Relaxed structures: P4mm BaTiO3(110) on P213 RuSi(110)

3 cells of BaTiO3(110) on 2 of RuSi(110), with [1-11] along [1-10]; the film is strained by −3.5% and −4.9% in the plane and +3.0% along its normal. The learned potential PET-MAD placed the film on the substrate, for up to three pairs of terminations. DFT then relaxed up to 6 Å on each side of the interface, with the rest of the substrate held and the rest of the film rigid, and the same atoms of each slab alone.

The interface (21 Ba, 63 O, 56 Ru, 56 Si and 21 Ti atoms), relaxed in r2SCAN+rVV10:
217
Lattice="0 6.6485 0 -9.4023 0 0 0 0 57.6" pbc="T T F"
Si -6.559 3.233 6.891
Si -1.858 3.233 6.891
Ru -8.878 2.634 7.413
Ru -4.176 2.634 7.413
Si -7.508 0.644 7.562
Si -2.806 0.644 7.562
Ru -5.184 0.105 8.16
Ru -0.482 0.105 8.16
Ru -7.497 4.997 8.285
Ru -2.796 4.997 8.285
Si -5.087 4.452 8.827
Si -0.386 4.452 8.827
Ru -6.482 2.418 9.101
Ru -1.78 2.418 9.101
Si -8.963 1.733 9.628
Si -4.262 1.733 9.628
Si -6.613 6.608 10.077
Si -1.912 6.608 10.077
Si -7.447 3.952 10.669
Si -2.746 3.952 10.669
Ru -8.857 5.855 10.672
Ru -4.156 5.855 10.672
Ru -5.256 3.335 11.484
Ru -0.555 3.335 11.484
Ru -7.604 1.663 11.559
Ru -2.903 1.663 11.559
Si -5.114 1.078 12.331
Si -0.413 1.078 12.331
Ru -6.487 5.785 12.331
Ru -1.786 5.785 12.331
Si -8.99 4.986 12.915
Si -4.288 4.986 12.915
Si -6.639 3.324 13.41
Si -1.938 3.324 13.41
Si -7.465 0.584 13.994
Si -2.763 0.584 13.994
Ru -8.838 2.525 13.994
Ru -4.136 2.525 13.994
Ru -5.266 0 14.792
Ru -0.565 0 14.792
Ru -7.616 4.986 14.857
Ru -2.915 4.986 14.857
Ru -6.487 2.461 15.656
Ru -1.786 2.461 15.656
Si -5.114 4.403 15.656
Si -0.413 4.403 15.656
Si -8.99 1.662 16.239
Si -4.288 1.662 16.239
Si -6.639 0 16.734
Si -1.938 0 16.734
Si -7.465 3.908 17.318
Si -2.763 3.908 17.318
Ru -8.838 5.85 17.318
Ru -4.136 5.85 17.318
Ru -5.266 3.324 18.116
Ru -0.565 3.324 18.116
Ru -7.616 1.662 18.181
Ru -2.915 1.662 18.181
Si -5.114 1.078 18.98
Si -0.413 1.078 18.98
Ru -6.487 5.785 18.98
Ru -1.786 5.785 18.98
Si -8.99 4.986 19.564
Si -4.288 4.986 19.564
Si -6.639 3.324 20.058
Si -1.938 3.324 20.058
Si -7.465 0.584 20.642
Si -2.763 0.584 20.642
Ru -8.838 2.525 20.642
Ru -4.136 2.525 20.642
Ru -5.266 0 21.441
Ru -0.565 0 21.441
Ru -7.616 4.986 21.505
Ru -2.915 4.986 21.505
Ru -6.487 2.461 22.304
Ru -1.786 2.461 22.304
Si -5.114 4.403 22.304
Si -0.413 4.403 22.304
Si -8.99 1.662 22.888
Si -4.288 1.662 22.888
Si -6.639 0 23.383
Si -1.938 0 23.383
Si -7.465 3.908 23.966
Si -2.763 3.908 23.966
Ru -8.838 5.85 23.966
Ru -4.136 5.85 23.966
Ru -5.257 3.321 24.746
Ru -7.608 1.662 24.823
Ru -2.9 1.659 24.806
Ru -0.553 3.321 24.772
Si -5.089 1.039 25.611
Si -0.386 1.045 25.643
Ru -6.514 5.765 25.581
Ru -1.796 5.782 25.597
Si -8.965 5.002 26.235
Si -4.282 5.007 26.232
Si -6.605 3.34 26.685
Si -1.876 3.31 26.72
Ru -4.057 2.562 27.197
Ru -8.795 2.493 27.296
Si -7.425 0.555 27.412
Si -2.738 0.568 27.368
Ru -5.166 0.029 27.889
Ru -0.518 6.574 28.019
Ru -7.546 4.932 28.15
Ru -2.877 4.935 28.125
Ru -6.355 2.552 28.878
Si -0.418 4.392 28.858
Ru -1.696 2.475 28.98
Si -5.196 4.62 29.166
Si -4.272 1.661 29.29
Si -9.022 1.5 29.42
O -3.194 1.53 30.569
O -8.02 1.396 30.738
O -4.949 5.324 30.695
Ba -2.462 5.677 31.496
Ba -5.648 1.213 32.049
O -0.942 1.205 32.071
Ba -8.755 3.523 32.107
O -7.258 5.658 32.091
O -4.053 3.442 32.218
Ti -8.709 0.233 32.311
Ti -2.532 2.289 32.293
Ti -5.558 4.622 32.325
O -1.68 3.487 33.436
O -3.265 1.189 33.527
O -6.447 3.412 33.49
O -0.196 5.699 33.467
O -7.986 1.25 33.577
O -4.858 5.707 33.56
O -5.628 1.255 34.978
O -8.762 3.475 34.957
Ba -4.034 3.479 35.049
Ti -0.926 4.623 35.034
O -2.509 5.675 35.019
Ti -4.034 0.165 35.107
Ba -0.926 1.264 35.06
Ti -7.161 2.412 35.1
Ba -7.198 5.7 35.079
O -3.284 1.261 36.44
O -6.408 3.486 36.432
O -1.704 3.47 36.45
O -0.144 5.693 36.406
O -7.971 1.271 36.475
O -4.848 5.694 36.473
Ti -8.691 0.202 37.939
O -0.962 1.24 37.942
Ba -5.604 1.276 37.94
Ti -2.422 2.418 37.939
Ba -8.738 3.492 37.94
O -4.096 3.456 37.942
Ti -5.556 4.634 37.939
O -7.23 5.672 37.942
Ba -2.47 5.708 37.94
O -8.001 1.247 39.364
O -3.298 1.248 39.417
O -6.432 3.464 39.417
O -1.732 3.463 39.364
O -4.867 5.679 39.364
O -0.164 5.68 39.417
Ti -3.989 0.202 40.835
O -5.663 1.24 40.839
Ba -0.903 1.276 40.836
Ti -7.123 2.418 40.835
O -8.797 3.456 40.839
Ba -4.037 3.492 40.836
Ti -0.855 4.634 40.835
Ba -7.171 5.708 40.836
O -2.529 5.672 40.839
O -7.999 1.248 42.313
O -3.299 1.247 42.26
O -6.434 3.463 42.26
O -1.731 3.464 42.313
O -4.865 5.68 42.313
O -0.165 5.679 42.26
Ti -8.691 0.202 43.732
O -0.962 1.24 43.736
Ba -5.604 1.276 43.733
Ti -2.422 2.418 43.732
Ba -8.738 3.492 43.733
O -4.096 3.456 43.736
Ti -5.556 4.634 43.732
O -7.23 5.672 43.736
Ba -2.47 5.708 43.733
O -8.001 1.247 45.157
O -3.298 1.248 45.21
O -6.432 3.464 45.21
O -1.732 3.463 45.157
O -4.867 5.679 45.157
O -0.164 5.68 45.21
Ti -3.997 0.238 46.647
O -5.654 1.238 46.636
Ba -0.913 1.282 46.595
Ti -7.131 2.454 46.647
O -8.788 3.454 46.636
Ba -4.048 3.498 46.595
Ti -0.863 4.67 46.647
Ba -7.182 5.714 46.595
O -2.52 5.67 46.636
O -7.997 1.245 48.05
O -1.729 3.461 48.05
O -4.863 5.677 48.05
O -3.327 1.202 48.095
O -6.461 3.418 48.095
O -0.193 5.634 48.095
Ti -8.651 0.318 49.447
Ti -2.383 2.535 49.447
Ti -5.517 4.751 49.447
O -1.026 1.13 49.581
O -4.16 3.346 49.581
O -7.294 5.562 49.581
Ba -5.632 1.264 49.697
Ba -8.766 3.48 49.697
Ba -2.498 5.697 49.697
O -7.971 1.281 50.748
O -1.702 3.497 50.748
O -4.836 5.713 50.748

The strained slab of P4mm BaTiO3(110) alone (21 Ba, 63 O and 21 Ti atoms), relaxed in r2SCAN+rVV10:
105
Lattice="0 6.6485 0 -9.4023 0 0 0 0 33.6" pbc="T T F"
O -7.949 1.301 6.898
O -1.681 3.518 6.898
O -4.815 5.734 6.898
Ba -5.615 1.279 7.949
Ba -2.48 5.711 7.949
Ba -8.749 3.495 7.95
O -1.006 1.148 8.063
O -4.14 3.364 8.062
O -7.274 5.58 8.062
Ti -8.635 0.331 8.185
Ti -2.367 2.547 8.185
Ti -5.501 4.763 8.185
O -3.311 1.212 9.537
O -6.445 3.428 9.537
O -0.177 5.644 9.537
O -7.982 1.254 9.594
O -1.714 3.47 9.595
O -4.848 5.686 9.595
Ti -3.988 0.252 10.995
O -5.636 1.249 11.004
Ba -0.902 1.292 11.026
Ti -7.122 2.468 10.995
O -8.77 3.465 11.004
Ba -4.036 3.508 11.026
Ti -0.854 4.684 10.995
Ba -7.17 5.724 11.026
O -2.502 5.681 11.004
O -3.274 1.269 12.417
O -6.408 3.485 12.418
O -0.14 5.701 12.417
O -7.981 1.261 12.486
O -1.713 3.477 12.486
O -4.847 5.693 12.486
Ti -8.673 0.222 13.901
Ba -5.587 1.297 13.902
O -0.945 1.26 13.905
Ti -2.405 2.438 13.901
Ba -8.721 3.513 13.902
O -4.079 3.477 13.905
Ti -5.539 4.655 13.901
O -7.213 5.693 13.905
Ba -2.453 5.729 13.902
O -7.984 1.268 15.326
O -1.715 3.484 15.326
O -4.849 5.7 15.326
O -3.281 1.268 15.379
O -6.415 3.484 15.379
O -0.147 5.7 15.379
Ti -3.972 0.222 16.797
O -5.646 1.26 16.801
Ba -0.886 1.297 16.799
Ti -7.106 2.438 16.797
O -8.78 3.477 16.801
Ba -4.02 3.513 16.799
Ti -0.838 4.655 16.797
Ba -7.154 5.729 16.799
O -2.512 5.693 16.801
O -3.282 1.268 18.222
O -6.416 3.484 18.222
O -0.148 5.7 18.222
O -7.982 1.268 18.275
O -1.714 3.484 18.275
O -4.848 5.7 18.275
Ti -8.673 0.222 19.694
Ba -5.587 1.297 19.695
O -0.945 1.26 19.698
Ti -2.405 2.438 19.694
Ba -8.721 3.513 19.695
O -4.079 3.477 19.698
Ti -5.539 4.655 19.694
O -7.213 5.693 19.698
Ba -2.453 5.729 19.695
O -7.984 1.268 21.119
O -1.715 3.484 21.119
O -4.849 5.7 21.119
O -3.281 1.268 21.172
O -6.415 3.484 21.172
O -0.147 5.7 21.172
Ti -3.98 0.258 22.609
O -5.637 1.258 22.598
Ba -0.896 1.302 22.557
Ti -7.114 2.475 22.609
O -8.771 3.474 22.598
Ba -4.03 3.518 22.557
Ti -0.846 4.691 22.609
Ba -7.165 5.734 22.557
O -2.503 5.69 22.598
O -7.98 1.266 24.012
O -1.712 3.482 24.012
O -4.846 5.698 24.012
O -3.31 1.223 24.057
O -6.444 3.439 24.057
O -0.176 5.655 24.057
Ti -8.634 0.339 25.41
Ti -2.366 2.555 25.41
Ti -5.5 4.771 25.41
O -1.009 1.151 25.543
O -4.143 3.367 25.543
O -7.277 5.583 25.543
Ba -5.615 1.285 25.659
Ba -8.749 3.501 25.659
Ba -2.481 5.717 25.659
O -7.953 1.301 26.71
O -1.685 3.518 26.71
O -4.819 5.734 26.71
